Relaxed structures from a DFT study of a Si dangling bond (backed by three C) near the interface of Al2O3 on 4H-SiC(0001)

They can include metastable forms and reference structures, such as a clean host or a free molecule. Learned potentials proposed many of the starting structures, and made any amorphous part.

A periodic cell (Al100C150H7O162Si150, charge +1), relaxed in HSE06:
569
Lattice="10.6706 11.0892 0 -11.5242 11.0892 0 0.2194 0.2714 24.2736" pbc="T T T"
C -3.358 11.877 0.127
C 7.739 11.877 0.127
C -0.783 3.074 0.227
C -3.794 3.738 0.218
C -4.623 6.648 0.23
C 0.426 8.2 0.21
C -5.522 9.619 0.188
C 5.575 9.619 0.188
C -1.209 14.164 0.227
C -4.221 14.827 0.218
C -7.252 15.519 0.184
C 3.845 15.519 0.183
C -5.05 17.736 0.231
C -0.001 19.29 0.211
C 0.046 0.082 0.292
C -7.678 7.509 0.283
C 3.419 7.509 0.284
C -2.43 8.904 0.256
C -8.52 10.472 0.277
C 2.577 10.472 0.276
C -0.381 11.172 0.292
C -6.36 12.599 0.324
C 4.736 12.599 0.323
C -2.857 19.993 0.256
C 2.205 2.328 0.375
C 1.28 5.227 0.369
C -1.648 5.971 0.432
C 1.778 13.418 0.374
C 0.853 16.317 0.37
C -2.074 17.06 0.433
Si -2.501 2.513 0.795
Si -6.369 6.184 0.772
Si 4.729 6.183 0.771
Si -4.214 8.393 0.796
Si 6.884 8.393 0.795
Si -5.05 11.345 0.809
Si 6.047 11.347 0.807
Si -2.928 13.601 0.795
Si -5.926 14.351 0.849
Si 5.17 14.352 0.849
Si 0.449 1.832 0.884
Si -3.377 5.441 0.907
Si 1.692 7.007 0.868
Si -7.187 9.202 0.908
Si 3.91 9.203 0.907
Si -10.233 9.891 0.887
Si 0.863 9.891 0.885
Si -2.108 10.672 0.859
Si 8.99 10.673 0.858
Si 0.022 12.922 0.885
Si -3.803 16.529 0.907
Si 1.266 18.097 0.87
Si 2.625 4.047 1.004
Si -1.194 7.692 0.99
Si -8.044 12.153 0.989
Si 3.053 12.154 0.988
Si 2.199 15.137 1.004
Si -1.62 18.782 0.99
Si -0.402 4.732 1.056
Si -0.827 15.822 1.057
C -2.505 2.516 2.727
C -6.37 6.219 2.71
C 4.728 6.219 2.711
C -4.199 8.432 2.717
C 6.898 8.432 2.717
C -5.063 11.379 2.729
C 6.034 11.38 2.727
C -2.932 13.604 2.728
C 0.484 1.797 2.78
C -3.373 5.465 2.793
C 1.742 6.961 2.777
C -1.224 7.7 2.846
C -7.215 9.199 2.783
C 3.882 9.2 2.782
C -10.19 9.919 2.779
C 0.906 9.919 2.778
C -2.083 10.661 2.758
C 9.015 10.662 2.757
C -8.059 12.141 2.833
C 3.038 12.142 2.832
C 0.057 12.887 2.78
C -5.929 14.353 2.756
C 5.168 14.353 2.754
C -3.8 16.553 2.794
C 1.315 18.051 2.777
C -1.65 18.79 2.846
C 2.609 4.02 2.852
C -0.387 4.735 2.887
C 2.183 15.109 2.851
C -0.813 15.824 2.888
Si -1.236 1.297 3.392
Si -2.11 4.228 3.432
Si -5.088 4.991 3.389
Si 3.039 5.754 3.413
Si -2.946 7.198 3.407
Si -5.919 7.942 3.359
Si 5.178 7.943 3.355
Si -8.918 8.685 3.412
Si 2.178 8.686 3.408
Si -0.806 9.435 3.417
Si -3.788 10.155 3.377
Si 7.31 10.158 3.373
Si -6.76 10.904 3.415
Si 4.337 10.907 3.411
Si -9.776 11.64 3.418
Si 1.321 11.642 3.418
Si -1.662 12.385 3.393
Si -4.638 13.11 3.364
Si 6.458 13.113 3.364
Si -7.619 13.871 3.433
Si 3.478 13.874 3.435
Si -2.534 15.316 3.43
Si -5.514 16.08 3.386
Si 2.613 16.843 3.417
Si -3.37 18.287 3.404
Si -1.231 20.525 3.417
Si 0.902 3.504 3.459
Si 0.051 6.472 3.459
Si 0.477 14.594 3.461
Si -0.372 17.562 3.461
C -1.232 1.298 5.294
C 0.906 3.505 5.336
C -2.096 4.241 5.318
C 3.04 5.739 5.312
C 0.051 6.468 5.335
C -2.945 7.207 5.3
C -5.925 7.945 5.271
C 5.173 7.945 5.272
C -8.913 8.683 5.306
C 2.183 8.684 5.303
C -0.804 9.435 5.305
C -3.792 10.158 5.279
C 7.307 10.161 5.275
C -6.775 10.903 5.303
C 4.323 10.905 5.299
C -9.77 11.641 5.308
C 1.328 11.641 5.307
C -1.658 12.386 5.295
C -4.645 13.114 5.275
C 6.451 13.117 5.274
C -7.627 13.863 5.318
C 3.47 13.864 5.318
C 0.481 14.594 5.337
C -2.52 15.328 5.318
C -5.509 16.082 5.291
C 5.588 16.083 5.288
C 2.613 16.828 5.31
C -0.373 17.557 5.338
C -3.369 18.296 5.298
C -1.229 20.525 5.305
Si 0.475 1.778 5.935
Si 2.613 4.006 5.928
Si -0.385 4.738 5.941
Si -3.375 5.483 5.922
Si -6.351 6.228 5.924
Si 4.747 6.228 5.911
Si 1.754 6.963 5.934
Si -1.239 7.708 5.925
Si -4.225 8.438 5.916
Si 6.879 8.444 5.902
Si -7.203 9.175 5.921
Si 3.893 9.181 5.908
Si 0.903 9.916 5.928
Si -2.09 10.661 5.917
Si 9.01 10.663 5.914
Si -5.068 11.388 5.912
Si 6.03 11.394 5.907
Si -8.059 12.131 5.924
Si 3.037 12.137 5.923
Si 0.049 12.869 5.936
Si -2.947 13.606 5.924
Si 8.148 13.609 5.924
Si -5.914 14.351 5.909
Si 5.182 14.358 5.917
Si 2.19 15.099 5.938
Si -0.806 15.828 5.943
Si -3.794 16.571 5.911
Si 1.334 18.05 5.946
Si -1.659 18.797 5.924
Si 0.479 21.003 5.93
C 0.48 1.779 7.82
C 2.61 4.002 7.82
C -0.382 4.738 7.824
C -3.364 5.49 7.804
C 4.748 6.228 7.833
C 1.751 6.953 7.823
C -1.236 7.71 7.803
C -4.227 8.439 7.805
C 6.876 8.449 7.794
C -7.208 9.178 7.817
C 3.889 9.187 7.809
C 0.908 9.907 7.814
C -2.091 10.662 7.803
C 9.007 10.665 7.801
C -5.077 11.387 7.799
C 6.019 11.391 7.794
C -8.06 12.136 7.809
C 3.037 12.138 7.806
C 0.054 12.867 7.82
C -2.952 13.609 7.814
C 8.144 13.611 7.813
C -5.908 14.355 7.803
C 5.185 14.362 7.805
C 2.189 15.095 7.824
C -0.805 15.826 7.826
C -3.781 16.575 7.798
C 4.321 17.317 7.814
C 1.332 18.041 7.83
C -1.659 18.8 7.803
C 0.483 20.996 7.815
Si -0.817 3.004 8.434
Si -1.662 5.991 8.441
Si 3.44 7.479 8.408
Si 0.464 8.185 8.447
Si -2.524 8.936 8.436
Si 8.585 8.941 8.433
Si 5.598 9.675 8.447
Si 2.605 10.425 8.448
Si -0.376 11.136 8.434
Si -3.383 11.88 8.439
Si 7.714 11.884 8.435
Si -6.347 12.624 8.422
Si 4.749 12.636 8.42
Si -9.335 13.361 8.446
Si 1.766 13.371 8.446
Si -1.239 14.093 8.435
Si -7.204 15.557 8.397
Si 3.901 15.59 8.439
Si -2.075 17.08 8.441
Si -5.03 17.816 8.402
Si -0.8 22.224 8.433
Si 1.321 5.226 8.455
Si -4.64 6.713 8.453
Si -5.501 9.664 8.458
Si -8.487 10.414 8.452
Si -4.205 14.866 8.451
Si 6.885 14.871 8.454
Si 0.904 16.316 8.462
Si 3.038 18.543 8.455
Si 0.049 19.27 8.45
C -0.829 2.99 10.312
C -1.643 6.007 10.312
C -4.634 6.709 10.336
C 3.445 7.459 10.348
C 0.483 8.166 10.34
C -2.526 8.943 10.312
C 8.569 8.944 10.312
C 5.586 9.663 10.35
C -0.368 11.118 10.316
C -3.406 11.876 10.335
C 7.69 11.877 10.33
C 4.749 12.647 10.291
C -6.348 12.65 10.295
C -1.253 14.078 10.313
C -7.197 15.573 10.335
C 3.901 15.583 10.333
C -2.071 17.097 10.312
C -5.041 17.809 10.317
C 0.053 19.257 10.343
C -0.796 22.211 10.315
C 1.324 5.21 10.361
C -5.512 9.661 10.363
C -8.488 10.432 10.357
C 2.61 10.428 10.354
C -9.324 13.379 10.358
C 1.772 13.374 10.356
C -4.199 14.894 10.368
C 6.895 14.893 10.368
C 0.898 16.298 10.37
C 3.027 18.539 10.351
Si 4.768 6.233 10.497
Si 0.47 1.766 10.899
Si -0.421 4.728 10.938
Si -2.099 10.659 10.905
Si 8.998 10.666 10.903
Si 0.049 12.853 10.898
Si -2.963 13.593 10.9
Si 8.124 13.598 10.896
Si -5.883 14.349 10.927
Si 5.196 14.362 10.919
Si 2.201 15.097 10.948
Si -0.84 15.816 10.941
Si 4.335 17.315 10.942
Si 2.605 4.009 10.954
Si -3.315 5.549 11.031
Si 1.731 6.918 10.97
Si -1.246 7.728 10.957
Si -4.224 8.425 10.994
Si 6.875 8.452 10.992
Si -7.22 9.172 10.956
Si 3.886 9.193 10.957
Si 0.906 9.883 10.953
Si -5.119 11.387 10.979
Si 5.976 11.396 10.972
Si -8.035 12.16 10.96
Si 3.064 12.163 10.958
Si -3.729 16.629 11.032
Si 1.325 18.015 10.968
Si -1.668 18.819 10.959
Si 0.48 20.974 10.952
H 0.499 1.724 12.373
H 0.075 12.807 12.372
H 4.307 17.288 12.432
O -0.52 4.663 12.52
O -2.022 10.734 12.537
O 9.071 10.741 12.535
O -0.983 15.749 12.52
O 2.797 4.042 12.625
O 1.851 6.878 12.622
O -1.35 7.9 12.608
O -4.184 8.29 12.591
O 6.887 8.285 12.583
O -7.337 9.268 12.605
O 3.77 9.258 12.6
O 0.893 9.67 12.592
O 5.748 11.428 12.598
O -5.348 11.451 12.608
O 3.21 12.248 12.633
O -7.887 12.26 12.635
O -3.086 13.536 12.56
O 8.006 13.532 12.556
O -5.912 14.297 12.591
O 5.19 14.284 12.59
O 2.36 15.111 12.628
O -3.573 16.837 12.646
O 1.404 17.971 12.629
O -1.789 18.996 12.609
O 0.458 20.773 12.593
O -3.097 5.716 12.658
Al -6.851 10.831 13.477
Al 4.249 10.835 13.475
Al -3.423 18.527 13.549
Al -2.989 7.428 13.554
Al -7.498 13.992 13.56
Al 3.605 14.003 13.555
Al -1.735 4.105 13.663
Al 1.997 8.484 13.683
Al -0.931 9.423 13.691
Al 9.131 12.136 13.748
Al -2.145 15.146 13.683
Al 1.575 19.578 13.676
Al -1.367 20.531 13.689
Al -1.952 12.112 13.757
Al -4.613 13.443 13.753
Al 6.483 13.461 13.754
Al 2.131 16.508 13.938
Al 2.527 5.399 13.969
O -0.775 2.616 14.133
O -1.178 13.678 14.135
O -0.611 11.101 14.406
O 10.47 11.122 14.406
O -3.354 3.778 14.582
O -2.399 8.902 14.614
O -8.382 10.14 14.593
O 2.716 10.126 14.589
O -3.56 12.111 14.601
O 7.525 12.12 14.597
O -6.375 13.049 14.636
O 4.716 13.042 14.632
O -3.776 14.858 14.579
O -2.841 20.003 14.607
O 3.929 4.39 14.731
O 2.869 7.065 14.725
O 3.512 15.482 14.731
O 2.444 18.171 14.724
O 0.472 8.757 14.775
O 0.042 19.873 14.774
Al -10.015 11.04 14.878
Al 1.094 11.042 14.884
O -9.507 12.757 14.876
O 1.605 12.751 14.891
O 1.251 4.535 14.97
O 0.843 15.629 14.957
Al 0.692 2.783 15.068
O -1.329 5.222 15.051
O -5.955 10.481 15.139
O 5.144 10.471 15.133
Al 0.29 13.878 15.069
O -1.746 16.28 15.059
O -3.468 6.819 15.236
O -3.88 17.905 15.231
Al -3.142 5.138 15.726
Al -3.555 16.224 15.72
Al -4.411 11.182 15.782
Al 6.681 11.186 15.778
Al 0.129 5.481 15.996
Al -0.279 16.567 15.984
Al -7.283 9.619 16.066
Al 3.818 9.616 16.064
Al -2.947 8.38 16.221
Al -6.777 12.461 16.244
Al 4.311 12.468 16.243
Al -3.374 19.475 16.218
Al -7.081 15.474 16.422
Al 4.016 15.481 16.42
Al 2.837 7.159 16.486
Al 2.408 18.253 16.483
O -0.148 2.385 16.642
O 0.972 6.884 16.624
Al 0.372 8.613 16.607
O -10.52 10.678 16.624
O 0.581 10.671 16.625
O -0.563 13.477 16.641
O 0.541 17.981 16.613
Al -0.056 19.709 16.603
O -6.575 8.011 16.825
O 4.525 8.005 16.82
O -8.796 8.884 16.84
O 2.305 8.879 16.84
O -5.295 15.458 16.754
O 5.804 15.463 16.759
O -3.732 10.011 16.895
O 7.362 10.016 16.893
O -5.12 12.472 16.892
O 5.971 12.474 16.891
O -7.631 11.123 17.023
O 3.466 11.121 17.017
O -7.475 13.856 17.134
O 3.622 13.862 17.137
O -1.821 19.552 17.149
O -1.393 8.455 17.153
O -2.203 5.069 17.317
O 3.251 5.529 17.263
O -2.635 16.158 17.32
O 2.823 16.624 17.263
Al 0.231 0.945 17.579
O 0.346 4.697 17.645
Al -0.191 12.034 17.576
O -0.075 15.791 17.638
O -3.809 7.446 17.711
Al -4.672 14.036 17.699
Al 6.419 14.035 17.701
O -4.236 18.537 17.706
Al -1.061 3.565 17.763
Al -1.483 14.658 17.757
Al -9.18 10.439 17.857
Al 1.92 10.437 17.856
O -2.991 13.718 18.093
O 8.1 13.719 18.1
Al -5.472 7.783 18.202
Al 5.627 7.782 18.2
Al 1.881 5.162 18.418
Al -2.46 6.479 18.363
O -9.68 12.181 18.387
O 1.421 12.179 18.384
Al 1.456 16.253 18.419
Al -2.888 17.569 18.361
O -1.441 11.222 18.545
O 9.651 11.219 18.547
O 0.58 9.06 18.625
Al -8.246 13.194 18.578
Al 2.851 13.198 18.581
O 0.152 20.154 18.625
Al -3.971 10.31 18.684
Al 7.124 10.31 18.681
O -5.55 9.481 18.89
O 5.545 9.48 18.887
Al -1.2 9.068 18.98
Al -1.629 20.162 18.978
O -0.461 2.603 19.236
O 2.377 3.548 19.205
O -0.887 13.699 19.236
O 1.949 14.639 19.207
O -8.395 9.981 19.341
O 2.704 9.979 19.341
O -1.282 7.238 19.424
Al -2.375 12.545 19.402
Al 8.719 12.543 19.406
O -5.362 14.55 19.362
O 5.731 14.55 19.364
O -1.71 18.331 19.421
O -5.741 6.461 19.515
O 5.358 6.46 19.513
O -4.152 11.9 19.548
O 6.942 11.897 19.549
O -6.924 12.273 19.483
O 4.172 12.272 19.483
O -2.906 9.303 19.616
O 8.188 9.303 19.616
O 1.696 6.428 19.684
Al -6.789 10.463 19.678
Al 4.309 10.463 19.678
O 1.268 17.518 19.684
O -2.969 5.513 19.766
Al 1.78 8.417 19.843
O -3.395 16.605 19.767
Al 1.351 19.509 19.843
Al -4.626 5.118 19.949
Al -5.051 16.207 19.948
Al 1.012 2.833 20.122
Al 0.584 13.925 20.124
Al -5.609 13.14 20.458
Al 5.486 13.14 20.46
O -7.729 8.12 20.625
O 3.37 8.119 20.625
Al -1.671 6.291 20.927
Al -2.097 17.383 20.926
O -0.892 9.695 20.969
O -1.321 20.786 20.968
Al -6.673 6.887 21.061
Al 4.426 6.885 21.06
O -10.008 12.455 21.056
O 1.088 12.456 21.055
O 0.678 4.175 21.198
O -1.911 12.243 21.205
O 9.186 12.243 21.207
O 0.25 15.267 21.2
Al 1.504 5.808 21.429
Al -2.585 9.187 21.416
Al 8.512 9.188 21.415
O -6.593 10.32 21.442
O 4.505 10.318 21.442
Al 1.077 16.9 21.43
O 1.366 9.094 21.526
Al -0.374 11.349 21.502
Al 10.724 11.349 21.503
O 0.938 20.187 21.526
O 3.422 5.468 21.611
O -7.106 13.642 21.613
O 3.99 13.642 21.613
O 2.994 16.558 21.61
O -0.075 6.843 21.735
O -2.819 7.399 21.717
O -0.502 17.934 21.734
O -3.246 18.489 21.717
O -4.653 5.145 21.785
O -4.322 13.428 21.793
O 6.775 13.427 21.793
O -5.08 16.234 21.785
O -5.374 7.871 21.86
O 5.723 7.87 21.86
O -1.853 4.695 22.019
O -3.837 10.356 21.974
O 7.26 10.356 21.974
O -2.28 15.787 22.02
Al -8.074 9.327 22.051
Al 3.023 9.326 22.05
Al -8.541 12.53 22.138
Al 2.555 12.531 22.138
Al -3.271 12.028 22.383
Al 7.826 12.028 22.384
Al -3.442 3.957 22.523
Al -0.013 8.527 22.528
Al -5.353 9.59 22.495
Al 5.744 9.589 22.495
Al -3.868 15.046 22.523
Al -0.44 19.618 22.529
Al -4.215 6.783 22.575
Al -7.583 15.152 22.625
Al 3.513 15.153 22.625
Al -4.641 17.872 22.574
Al -0.261 4.216 22.741
Al -0.688 15.307 22.742
O -7.567 8.059 23.148
O 3.532 8.06 23.149
O -1.744 9.143 23.134
O -8.338 10.962 23.052
O 2.758 10.961 23.051
O -2.171 20.233 23.134
O 2.611 2.814 23.195
O 1.224 5.262 23.231
O -11.141 11.434 23.154
O -0.046 11.435 23.153
O 2.182 13.904 23.194
O 0.796 16.353 23.231
H -6.167 12.866 23.505
H 4.93 12.867 23.503
H -1.376 6.288 23.617
H -1.803 17.378 23.619
